Relaxed structures from a DFT study of Fe on Ge's site in Ge (Fd-3m)

They can include metastable forms and reference structures, such as a clean host or a free molecule. Learned potentials proposed many of the starting structures, and made any amorphous part.

A periodic cell (FeGe215, net moment 2 μB), relaxed in HSE06:
216
Lattice="-16.9712 0.0001 0 -0.0001 16.9732 0 0 0 -16.9735" pbc="T T T"
Ge -16.265 0.709 -16.267
Ge -10.602 0.709 -16.264
Ge -4.952 0.71 -16.265
Ge -13.433 3.534 -16.265
Ge -7.783 3.535 -16.264
Ge -2.121 3.535 -16.267
Ge -4.96 6.349 -16.265
Ge -16.261 6.363 -16.263
Ge -10.609 6.369 -16.267
Ge -13.451 9.193 -16.272
Ge -7.776 9.196 -16.268
Ge -2.09 9.177 -16.297
Ge -16.295 12.04 -16.297
Ge -10.61 12.021 -16.268
Ge -4.934 12.024 -16.272
Ge -7.776 14.848 -16.267
Ge -13.425 14.868 -16.264
Ge -2.124 14.854 -16.263
Ge -12.018 2.121 -14.851
Ge -6.367 2.122 -14.851
Ge -0.707 2.122 -14.851
Ge -14.849 4.947 -14.85
Ge -3.537 4.946 -14.851
Ge -9.193 4.955 -14.852
Ge -12.028 7.785 -14.855
Ge -6.36 7.781 -14.855
Ge -14.875 10.623 -14.877
Ge -9.193 10.608 -14.853
Ge -3.51 10.594 -14.877
Ge -12.025 13.436 -14.855
Ge -6.357 13.432 -14.855
Ge -0.692 13.453 -14.85
Ge -14.849 16.271 -14.851
Ge -9.192 16.262 -14.852
Ge -3.537 16.27 -14.85
Ge -0.722 7.764 -14.85
Ge -16.27 9.193 -13.453
Ge -2.115 12.024 -13.453
Ge -13.433 0.71 -13.434
Ge -7.779 0.705 -13.437
Ge -2.122 0.71 -13.435
Ge -16.263 3.534 -13.435
Ge -10.606 3.539 -13.437
Ge -4.953 3.534 -13.434
Ge -2.123 6.349 -13.427
Ge -13.438 6.367 -13.439
Ge -7.778 6.368 -13.437
Ge -10.61 9.195 -13.44
Ge -4.942 9.196 -13.445
Ge -13.444 12.021 -13.445
Ge -7.776 12.022 -13.44
Ge -10.607 14.849 -13.437
Ge -4.948 14.85 -13.439
Ge -16.262 14.868 -13.427
Ge -14.849 2.121 -12.02
Ge -9.193 2.122 -12.024
Ge -3.537 2.122 -12.02
Ge -0.704 4.943 -12.015
Ge -12.022 4.953 -12.023
Ge -6.364 4.953 -12.023
Ge -14.853 7.785 -12.029
Ge -9.194 7.782 -12.024
Ge -3.532 7.781 -12.027
Ge -12.025 10.608 -12.026
Ge -6.36 10.609 -12.026
Ge -0.707 10.608 -12.032
Ge -14.853 13.436 -12.027
Ge -9.192 13.435 -12.024
Ge -3.532 13.432 -12.029
Ge -12.022 16.264 -12.023
Ge -6.364 16.264 -12.023
Ge -0.71 16.274 -12.015
Ge -16.262 0.709 -10.603
Ge -10.607 0.707 -10.608
Ge -4.95 0.705 -10.608
Ge -13.435 3.539 -10.608
Ge -7.778 3.537 -10.608
Ge -2.123 3.534 -10.603
Ge -16.265 6.369 -10.61
Ge -10.607 6.367 -10.608
Ge -4.95 6.368 -10.609
Ge -13.438 9.195 -10.611
Ge -7.777 9.194 -10.609
Ge -2.119 9.196 -10.611
Ge -16.266 12.021 -10.611
Ge -10.608 12.023 -10.609
Ge -4.947 12.022 -10.611
Ge -13.435 14.849 -10.609
Ge -2.121 14.848 -10.61
Ge -7.778 14.85 -10.608
Ge -12.022 2.122 -9.194
Ge -6.363 2.122 -9.194
Ge -0.707 2.122 -9.194
Ge -14.85 4.955 -9.194
Ge -9.193 4.952 -9.194
Ge -3.535 4.955 -9.193
Ge -12.022 7.782 -9.195
Ge -6.363 7.782 -9.193
Ge -0.707 7.782 -9.194
Ge -14.851 10.609 -9.194
Ge -9.193 10.609 -9.194
Ge -3.534 10.608 -9.194
Ge -12.022 13.435 -9.193
Ge -6.363 13.435 -9.195
Ge -0.707 13.435 -9.194
Ge -14.85 16.262 -9.193
Ge -9.193 16.265 -9.194
Ge -3.535 16.262 -9.194
Ge -13.435 0.705 -7.78
Ge -7.778 0.707 -7.779
Ge -2.123 0.709 -7.784
Ge -16.262 3.535 -7.784
Ge -10.607 3.537 -7.779
Ge -4.95 3.539 -7.78
Ge -13.435 6.368 -7.779
Ge -7.778 6.367 -7.779
Ge -2.121 6.369 -7.777
Ge -16.266 9.196 -7.776
Ge -10.608 9.194 -7.778
Ge -4.947 9.195 -7.777
Ge -13.438 12.022 -7.777
Ge -7.777 12.023 -7.778
Ge -2.119 12.021 -7.776
Ge -16.265 14.848 -7.777
Ge -4.95 14.849 -7.779
Ge -10.607 14.85 -7.779
Ge -14.849 2.122 -6.368
Ge -9.193 2.122 -6.364
Ge -3.537 2.121 -6.368
Ge -0.71 4.943 -6.372
Ge -12.022 4.953 -6.364
Ge -6.363 4.953 -6.364
Ge -14.853 7.781 -6.361
Ge -9.192 7.782 -6.364
Ge -3.532 7.784 -6.358
Ge -12.025 10.609 -6.361
Ge -6.36 10.608 -6.361
Ge -0.707 10.608 -6.356
Ge -14.853 13.433 -6.358
Ge -9.194 13.435 -6.364
Ge -3.532 13.436 -6.361
Ge -12.022 16.264 -6.364
Ge -6.364 16.264 -6.364
Ge -0.704 16.274 -6.372
Ge -16.263 0.71 -4.952
Ge -10.606 0.705 -4.951
Ge -4.953 0.71 -4.953
Ge -13.433 3.534 -4.953
Ge -7.779 3.539 -4.951
Ge -2.122 3.534 -4.952
Ge -16.262 6.349 -4.961
Ge -10.607 6.368 -4.951
Ge -7.778 14.849 -4.951
Ge -2.123 14.868 -4.961
Ge -4.948 6.367 -4.948
Ge -13.444 9.196 -4.942
Ge -7.776 9.195 -4.948
Ge -2.115 9.193 -4.934
Ge -16.27 12.024 -4.934
Ge -10.61 12.022 -4.948
Ge -4.942 12.021 -4.942
Ge -13.438 14.85 -4.948
Ge -12.018 2.122 -3.537
Ge -6.367 2.121 -3.537
Ge -0.707 2.122 -3.537
Ge -14.849 4.946 -3.537
Ge -3.537 4.947 -3.537
Ge -9.192 4.955 -3.536
Ge -12.025 7.781 -3.533
Ge -6.357 7.785 -3.532
Ge -0.692 7.764 -3.537
Ge -14.875 10.594 -3.511
Ge -9.193 10.608 -3.534
Ge -3.51 10.623 -3.511
Ge -12.028 13.432 -3.532
Ge -6.36 13.436 -3.533
Ge -0.722 13.452 -3.537
Ge -14.849 16.27 -3.537
Ge -9.193 16.262 -3.536
Ge -3.537 16.271 -3.537
Ge -13.433 0.71 -2.122
Ge -7.783 0.709 -2.124
Ge -2.121 0.709 -2.121
Ge -16.265 3.535 -2.121
Ge -10.602 3.535 -2.124
Ge -4.952 3.534 -2.122
Ge -13.425 6.349 -2.123
Ge -7.776 6.369 -2.121
Ge -2.124 6.362 -2.124
Ge -16.295 9.178 -2.091
Ge -10.61 9.196 -2.119
Ge -4.934 9.193 -2.115
Ge -13.451 12.024 -2.115
Ge -7.776 12.021 -2.119
Ge -2.09 12.039 -2.09
Ge -10.609 14.848 -2.121
Ge -16.261 14.855 -2.124
Ge -4.96 14.868 -2.123
Ge -14.849 2.122 -0.707
Ge -9.193 2.122 -0.707
Ge -3.536 2.122 -0.707
Ge -12.014 4.943 -0.704
Ge -6.372 4.943 -0.71
Ge -0.707 4.952 -0.707
Ge -14.849 7.765 -0.722
Ge -9.193 7.782 -0.707
Ge -3.537 7.765 -0.692
Ge -12.03 10.609 -0.707
Ge -6.355 10.608 -0.707
Fe -0.707 10.608 -0.707
Ge -9.193 13.435 -0.707
Ge -14.848 13.452 -0.692
Ge -3.537 13.452 -0.722
Ge -12.014 16.274 -0.71
Ge -6.372 16.274 -0.704
Ge -0.707 16.265 -0.707

A periodic cell (FeGe215, charge -1, net moment 5 μB), relaxed in HSE06:
216
Lattice="-16.9712 0.0001 0 -0.0001 16.9732 0 0 0 -16.9735" pbc="T T T"
Ge -16.265 0.709 -16.266
Ge -10.61 0.705 -16.266
Ge -4.948 0.711 -16.268
Ge -13.437 3.538 -16.266
Ge -7.784 3.53 -16.271
Ge -2.123 3.551 -16.268
Ge -16.279 6.367 -16.268
Ge -10.604 6.367 -16.268
Ge -4.934 6.381 -16.282
Ge -13.439 9.192 -16.267
Ge -7.764 9.192 -16.268
Ge -2.137 9.179 -16.282
Ge -16.258 12.029 -16.27
Ge -10.606 12.021 -16.266
Ge -4.948 12.008 -16.268
Ge -2.123 14.848 -16.268
Ge -13.433 14.854 -16.266
Ge -7.777 14.85 -16.266
Ge -12.022 2.123 -14.852
Ge -6.364 2.124 -14.852
Ge -0.712 2.128 -14.857
Ge -14.856 4.956 -14.857
Ge -9.19 4.95 -14.852
Ge -3.557 4.953 -14.854
Ge -12.021 7.779 -14.853
Ge -6.362 7.758 -14.854
Ge -0.709 7.801 -14.854
Ge -14.852 10.608 -14.851
Ge -9.187 10.603 -14.857
Ge -3.514 10.607 -14.854
Ge -12.021 13.436 -14.852
Ge -6.359 13.431 -14.857
Ge -0.707 13.435 -14.851
Ge -14.851 16.267 -14.852
Ge -9.192 16.265 -14.852
Ge -3.536 16.266 -14.853
Ge -2.123 6.367 -13.452
Ge -4.948 9.192 -13.452
Ge -13.436 0.708 -13.438
Ge -7.777 0.708 -13.438
Ge -2.121 0.709 -13.439
Ge -16.266 3.539 -13.44
Ge -10.607 3.537 -13.438
Ge -4.945 3.53 -13.431
Ge -13.437 6.365 -13.439
Ge -7.785 6.369 -13.431
Ge -16.258 9.189 -13.431
Ge -10.605 9.194 -13.439
Ge -13.436 12.022 -13.438
Ge -7.776 12.02 -13.44
Ge -2.126 12.029 -13.431
Ge -16.265 14.851 -13.438
Ge -10.606 14.851 -13.438
Ge -4.95 14.85 -13.439
Ge -14.852 2.124 -12.025
Ge -9.192 2.122 -12.024
Ge -3.536 2.117 -12.018
Ge -12.022 4.951 -12.024
Ge -6.364 4.95 -12.025
Ge -0.712 4.956 -12.029
Ge -14.845 7.78 -12.017
Ge -9.198 7.779 -12.018
Ge -3.536 7.779 -12.031
Ge -12.021 10.608 -12.024
Ge -6.359 10.603 -12.029
Ge -0.707 10.608 -12.025
Ge -14.851 13.436 -12.023
Ge -9.191 13.435 -12.025
Ge -3.535 13.442 -12.017
Ge -12.021 16.266 -12.023
Ge -6.364 16.265 -12.024
Ge -0.708 16.267 -12.024
Ge -16.264 0.708 -10.609
Ge -10.606 0.708 -10.609
Ge -4.95 0.705 -10.606
Ge -13.436 3.537 -10.609
Ge -7.777 3.537 -10.609
Ge -2.121 3.538 -10.61
Ge -16.266 6.365 -10.61
Ge -10.61 6.365 -10.606
Ge -4.948 6.367 -10.612
Ge -13.433 9.194 -10.605
Ge -7.777 9.194 -10.61
Ge -2.123 9.192 -10.611
Ge -16.265 12.022 -10.609
Ge -10.606 12.022 -10.609
Ge -4.95 12.021 -10.61
Ge -13.436 14.851 -10.609
Ge -7.778 14.851 -10.609
Ge -2.121 14.854 -10.605
Ge -12.021 2.122 -9.194
Ge -6.364 2.123 -9.193
Ge -0.707 2.123 -9.195
Ge -14.851 4.951 -9.194
Ge -9.192 4.951 -9.193
Ge -3.536 4.952 -9.194
Ge -12.021 7.779 -9.194
Ge -6.363 7.779 -9.194
Ge -0.709 7.779 -9.194
Ge -14.851 10.608 -9.193
Ge -9.192 10.608 -9.195
Ge -3.536 10.607 -9.194
Ge -12.021 13.436 -9.194
Ge -6.364 13.436 -9.194
Ge -0.708 13.436 -9.193
Ge -14.851 16.266 -9.194
Ge -9.192 16.266 -9.194
Ge -3.536 16.266 -9.194
Ge -13.436 0.708 -7.779
Ge -7.778 0.708 -7.779
Ge -2.121 0.704 -7.782
Ge -16.265 3.537 -7.779
Ge -10.606 3.536 -7.779
Ge -4.95 3.538 -7.778
Ge -13.433 6.365 -7.782
Ge -7.777 6.365 -7.778
Ge -2.123 6.366 -7.776
Ge -16.266 9.194 -7.778
Ge -10.61 9.194 -7.782
Ge -4.949 9.192 -7.776
Ge -13.437 12.022 -7.778
Ge -7.778 12.022 -7.779
Ge -2.121 12.021 -7.778
Ge -16.265 14.851 -7.778
Ge -10.607 14.851 -7.779
Ge -4.951 14.854 -7.782
Ge -14.85 2.122 -6.364
Ge -9.191 2.124 -6.363
Ge -3.535 2.116 -6.37
Ge -12.021 4.951 -6.364
Ge -6.359 4.956 -6.359
Ge -0.707 4.95 -6.363
Ge -14.845 7.779 -6.37
Ge -9.198 7.78 -6.37
Ge -3.536 7.779 -6.357
Ge -12.022 10.608 -6.364
Ge -6.365 10.608 -6.363
Ge -0.713 10.603 -6.359
Ge -14.852 13.435 -6.363
Ge -9.192 13.436 -6.364
Ge -3.537 13.442 -6.37
Ge -12.021 16.266 -6.364
Ge -6.364 16.267 -6.364
Ge -0.708 16.265 -6.364
Ge -10.606 0.708 -4.95
Ge -2.126 3.529 -4.957
Ge -16.258 6.369 -4.957
Ge -7.785 9.189 -4.957
Ge -4.946 12.029 -4.957
Ge -16.265 0.707 -4.95
Ge -4.95 0.709 -4.949
Ge -13.436 3.537 -4.949
Ge -7.776 3.538 -4.948
Ge -10.605 6.365 -4.949
Ge -4.948 6.366 -4.936
Ge -13.437 9.194 -4.949
Ge -2.123 9.192 -4.936
Ge -16.267 12.02 -4.948
Ge -10.607 12.022 -4.949
Ge -2.121 14.85 -4.949
Ge -13.437 14.851 -4.95
Ge -7.778 14.851 -4.949
Ge -12.02 2.123 -3.536
Ge -6.359 2.128 -3.531
Ge -0.707 2.124 -3.536
Ge -14.852 4.95 -3.536
Ge -9.187 4.956 -3.531
Ge -3.514 4.952 -3.534
Ge -12.021 7.779 -3.534
Ge -6.362 7.801 -3.534
Ge -0.709 7.758 -3.534
Ge -14.856 10.603 -3.531
Ge -9.191 10.608 -3.536
Ge -3.557 10.606 -3.534
Ge -12.022 13.436 -3.536
Ge -6.365 13.435 -3.536
Ge -0.713 13.431 -3.531
Ge -14.851 16.265 -3.536
Ge -9.192 16.267 -3.536
Ge -3.536 16.266 -3.535
Ge -13.433 0.704 -2.122
Ge -7.777 0.709 -2.122
Ge -2.123 0.71 -2.12
Ge -16.258 3.53 -2.117
Ge -10.605 3.538 -2.122
Ge -4.948 3.551 -2.12
Ge -13.439 6.366 -2.12
Ge -7.764 6.367 -2.12
Ge -2.136 6.38 -2.107
Ge -16.279 9.192 -2.12
Ge -10.604 9.192 -2.12
Ge -4.934 9.179 -2.106
Ge -13.437 12.021 -2.122
Ge -7.785 12.029 -2.117
Ge -2.123 12.008 -2.12
Ge -4.949 14.848 -2.12
Ge -16.266 14.85 -2.122
Ge -10.61 14.854 -2.122
Ge -14.844 2.116 -0.708
Ge -9.198 2.117 -0.706
Ge -3.535 2.13 -0.707
Ge -12.021 4.952 -0.707
Ge -6.362 4.953 -0.685
Ge -0.709 4.953 -0.729
Ge -14.858 7.779 -0.707
Ge -9.184 7.779 -0.707
Fe -3.535 7.779 -0.707
Ge -12.021 10.607 -0.707
Ge -6.362 10.606 -0.729
Ge -0.709 10.606 -0.685
Ge -14.845 13.442 -0.706
Ge -9.198 13.442 -0.708
Ge -3.536 13.429 -0.707
Ge -12.021 16.266 -0.707
Ge -6.363 16.266 -0.707
Ge -0.709 16.266 -0.707

A periodic cell (FeGe215, net moment 4 μB), relaxed in HSE06:
216
Lattice="-16.9712 0.0001 0 -0.0001 16.9732 0 0 0 -16.9735" pbc="T T T"
Ge -16.265 0.707 -16.266
Ge -10.609 0.704 -16.266
Ge -4.949 0.708 -16.267
Ge -13.436 3.538 -16.266
Ge -7.789 3.525 -16.268
Ge -2.125 3.542 -16.264
Ge -16.273 6.371 -16.262
Ge -10.605 6.366 -16.268
Ge -4.934 6.362 -16.292
Ge -13.437 9.194 -16.266
Ge -7.766 9.189 -16.271
Ge -2.124 9.173 -16.287
Ge -16.253 12.034 -16.266
Ge -10.605 12.02 -16.267
Ge -4.943 12.007 -16.27
Ge -7.775 14.848 -16.267
Ge -2.122 14.849 -16.267
Ge -13.431 14.854 -16.266
Ge -12.021 2.122 -14.851
Ge -6.364 2.123 -14.852
Ge -0.709 2.124 -14.853
Ge -14.852 4.954 -14.853
Ge -9.192 4.951 -14.852
Ge -12.021 7.78 -14.853
Ge -6.354 7.764 -14.86
Ge -9.187 10.604 -14.856
Ge -3.512 10.605 -14.855
Ge -12.019 13.437 -14.851
Ge -6.359 13.431 -14.857
Ge -14.849 16.267 -14.851
Ge -9.191 16.265 -14.852
Ge -3.535 16.266 -14.853
Ge -3.551 4.952 -14.85
Ge -0.703 7.803 -14.846
Ge -14.849 10.611 -14.85
Ge -0.705 13.438 -14.85
Ge -4.943 9.191 -13.453
Ge -13.436 0.708 -13.437
Ge -7.778 0.706 -13.438
Ge -2.121 0.707 -13.438
Ge -16.266 3.538 -13.439
Ge -10.607 3.536 -13.437
Ge -4.949 3.529 -13.43
Ge -13.436 6.366 -13.438
Ge -7.779 6.364 -13.437
Ge -2.121 6.368 -13.45
Ge -16.253 9.194 -13.427
Ge -10.605 9.193 -13.44
Ge -13.433 12.023 -13.437
Ge -7.774 12.019 -13.441
Ge -2.12 12.027 -13.433
Ge -4.948 14.848 -13.44
Ge -16.263 14.853 -13.437
Ge -10.605 14.85 -13.438
Ge -14.851 2.124 -12.023
Ge -9.192 2.122 -12.024
Ge -3.534 2.117 -12.018
Ge -12.022 4.951 -12.023
Ge -6.363 4.951 -12.023
Ge -0.71 4.955 -12.027
Ge -14.843 7.78 -12.016
Ge -9.194 7.78 -12.022
Ge -3.534 7.779 -12.028
Ge -12.019 10.609 -12.023
Ge -6.359 10.604 -12.029
Ge -0.705 10.61 -12.022
Ge -14.849 13.438 -12.023
Ge -9.19 13.436 -12.024
Ge -3.535 13.441 -12.019
Ge -12.021 16.267 -12.023
Ge -6.363 16.264 -12.025
Ge -0.707 16.267 -12.022
Ge -16.264 0.709 -10.608
Ge -10.607 0.707 -10.609
Ge -4.951 0.704 -10.607
Ge -13.437 3.537 -10.608
Ge -7.779 3.536 -10.609
Ge -2.122 3.538 -10.61
Ge -16.265 6.366 -10.61
Ge -10.608 6.363 -10.608
Ge -4.948 6.366 -10.611
Ge -13.432 9.195 -10.606
Ge -7.775 9.193 -10.612
Ge -2.122 9.193 -10.611
Ge -16.263 12.024 -10.607
Ge -10.605 12.022 -10.61
Ge -4.948 12.02 -10.612
Ge -7.778 14.85 -10.61
Ge -13.435 14.852 -10.609
Ge -2.12 14.854 -10.606
Ge -12.022 2.123 -9.193
Ge -6.364 2.121 -9.195
Ge -0.708 2.124 -9.193
Ge -14.852 4.953 -9.193
Ge -9.193 4.951 -9.194
Ge -3.536 4.952 -9.194
Ge -12.021 7.781 -9.193
Ge -6.363 7.779 -9.194
Ge -0.708 7.78 -9.194
Ge -14.849 10.61 -9.193
Ge -9.191 10.608 -9.195
Ge -3.535 10.607 -9.194
Ge -12.021 13.437 -9.194
Ge -6.363 13.436 -9.196
Ge -0.707 13.438 -9.193
Ge -14.851 16.267 -9.193
Ge -9.192 16.266 -9.194
Ge -3.536 16.267 -9.193
Ge -13.436 0.708 -7.779
Ge -7.779 0.707 -7.779
Ge -2.121 0.706 -7.78
Ge -16.265 3.538 -7.779
Ge -10.607 3.536 -7.779
Ge -4.951 3.537 -7.781
Ge -13.436 6.364 -7.78
Ge -7.779 6.365 -7.781
Ge -2.124 6.368 -7.779
Ge -16.265 9.195 -7.78
Ge -10.609 9.194 -7.783
Ge -4.949 9.193 -7.779
Ge -13.436 12.023 -7.779
Ge -7.778 12.022 -7.781
Ge -2.122 12.022 -7.78
Ge -16.265 14.852 -7.778
Ge -10.607 14.851 -7.78
Ge -4.951 14.853 -7.783
Ge -14.852 2.124 -6.363
Ge -9.193 2.123 -6.364
Ge -3.539 2.119 -6.368
Ge -12.022 4.952 -6.363
Ge -6.364 4.952 -6.364
Ge -0.711 4.954 -6.362
Ge -14.849 7.783 -6.366
Ge -9.199 7.779 -6.372
Ge -3.537 7.78 -6.359
Ge -12.021 10.609 -6.365
Ge -6.364 10.608 -6.364
Ge -0.709 10.607 -6.363
Ge -14.851 13.437 -6.363
Ge -9.192 13.436 -6.365
Ge -3.534 13.442 -6.37
Ge -12.022 16.267 -6.363
Ge -6.364 16.265 -6.365
Ge -0.709 16.267 -6.363
Ge -10.607 0.708 -4.951
Ge -4.951 0.706 -4.95
Ge -7.778 3.537 -4.95
Ge -2.124 3.531 -4.955
Ge -16.263 6.367 -4.951
Ge -10.607 6.365 -4.95
Ge -7.79 9.193 -4.962
Ge -10.607 12.023 -4.951
Ge -4.949 12.029 -4.958
Ge -13.437 14.852 -4.95
Ge -7.779 14.851 -4.951
Ge -16.265 0.708 -4.949
Ge -13.437 3.537 -4.95
Ge -4.955 6.366 -4.946
Ge -13.436 9.194 -4.949
Ge -2.125 9.196 -4.945
Ge -16.266 12.021 -4.949
Ge -2.122 14.85 -4.949
Ge -12.022 2.124 -3.535
Ge -6.364 2.122 -3.535
Ge -0.711 2.125 -3.532
Ge -14.853 4.955 -3.532
Ge -9.191 4.953 -3.534
Ge -3.533 4.953 -3.534
Ge -12.021 7.78 -3.535
Ge -6.371 7.795 -3.541
Ge -0.715 7.777 -3.527
Ge -14.853 10.607 -3.533
Ge -9.192 10.608 -3.536
Ge -3.551 10.61 -3.535
Ge -12.022 13.437 -3.535
Ge -6.363 13.437 -3.536
Ge -0.71 13.433 -3.532
Ge -14.852 16.267 -3.534
Ge -9.193 16.266 -3.536
Ge -3.536 16.266 -3.535
Ge -13.436 0.707 -2.123
Ge -7.779 0.706 -2.122
Ge -2.124 0.707 -2.119
Ge -16.263 3.535 -2.12
Ge -10.607 3.537 -2.122
Ge -4.955 3.54 -2.121
Ge -13.436 6.368 -2.119
Ge -7.77 6.364 -2.123
Ge -2.139 6.371 -2.116
Ge -16.273 9.198 -2.116
Ge -10.605 9.193 -2.121
Ge -4.934 9.167 -2.125
Ge -13.436 12.022 -2.121
Ge -7.779 12.023 -2.122
Ge -2.121 12.01 -2.119
Ge -16.266 14.85 -2.121
Ge -4.948 14.849 -2.12
Ge -10.608 14.852 -2.123
Ge -14.849 2.121 -0.703
Ge -9.199 2.115 -0.708
Ge -3.537 2.127 -0.707
Ge -6.37 4.946 -0.692
Ge -12.021 4.952 -0.707
Ge -0.715 4.959 -0.71
Ge -14.855 7.781 -0.705
Ge -9.187 7.778 -0.709
Fe -3.537 7.785 -0.701
Ge -12.021 10.607 -0.707
Ge -6.354 10.6 -0.723
Ge -0.703 10.615 -0.684
Ge -14.843 13.444 -0.706
Ge -9.194 13.438 -0.706
Ge -3.534 13.432 -0.707
Ge -12.021 16.267 -0.706
Ge -6.363 16.266 -0.707
Ge -0.708 16.266 -0.706
